Relaxed surfaces of Ti4GeN2 (Cmcm)

Miller indices refer to the conventional cell with roughly a = 3.2 Å, b = 10.2 Å, c = 10.7 Å. A slab's termination, or an adsorbate's site, needn't be the most stable one. Unless it was free, the lattice is the bulk crystal's, which may come from another functional.

A (001) slab with H added as an adsorbate (Ge4HN8Ti16), relaxed in RPBE with the first 18 atoms held:
29
Lattice="1.6079 5.1577 0 -6.4317 0 0 0 0 23.8698" pbc="T T F"
Ge -3.216 1.225 5.893
Ge 0 1.225 5.893
Ti -3.216 4.359 6.28
Ti 0 4.359 6.28
Ti -4.824 2.426 7.624
Ti -1.608 2.426 7.624
N -3.216 3.756 8.157
N 0 3.756 8.157
Ti -3.216 0 8.786
Ti 0 0 8.786
N -4.824 1.384 9.445
N -1.608 1.384 9.445
Ti -3.216 2.671 9.898
Ti 0 2.671 9.898
Ti -4.824 0.866 11.471
Ti -1.608 0.866 11.471
Ge -4.824 4.028 11.471
Ge -1.608 4.028 11.471
Ti 0.004 2.654 13.014
Ti -3.223 2.647 13.053
N -4.825 1.383 13.527
N -1.608 1.389 13.525
Ti -4.813 5.11 14.093
Ti -1.625 5.085 14.069
N -3.213 3.775 14.886
N -0.008 3.804 14.854
Ti -1.567 2.54 15.212
Ti -4.866 2.55 15.21
H 0 1.315 15.793

A (001) slab with H added as an adsorbate (Ge4HN8Ti16), relaxed in RPBE with the first 16 atoms held:
29
Lattice="1.6079 5.1577 0 -6.4317 0 0 0 0 23.8698" pbc="T T F"
Ti -4.824 2.582 6.156
Ti -1.608 2.582 6.156
N -3.216 3.811 6.498
N 0 3.811 6.498
Ti -4.824 5.109 7.315
Ti -1.608 5.109 7.315
N -4.824 1.385 7.832
N -1.608 1.385 7.832
Ti -3.216 2.641 8.329
Ti 0 2.641 8.329
Ti -4.824 0.866 9.898
Ti -1.608 0.866 9.898
Ge -4.824 4.028 9.898
Ge -1.608 4.028 9.898
Ti -3.216 2.671 11.471
Ti 0 2.671 11.471
N -4.822 1.381 11.925
N -1.608 1.384 11.933
Ti 0.003 0.01 12.535
Ti -3.219 0.009 12.566
N -3.225 3.764 13.212
N 0.01 3.752 13.205
Ti -1.613 2.44 13.734
Ti -4.816 2.414 13.773
Ti -0.007 4.31 15.09
Ti -3.206 4.405 15.082
Ge -3.151 1.179 15.426
Ge -0.06 1.181 15.433
H -4.797 3.404 15.437
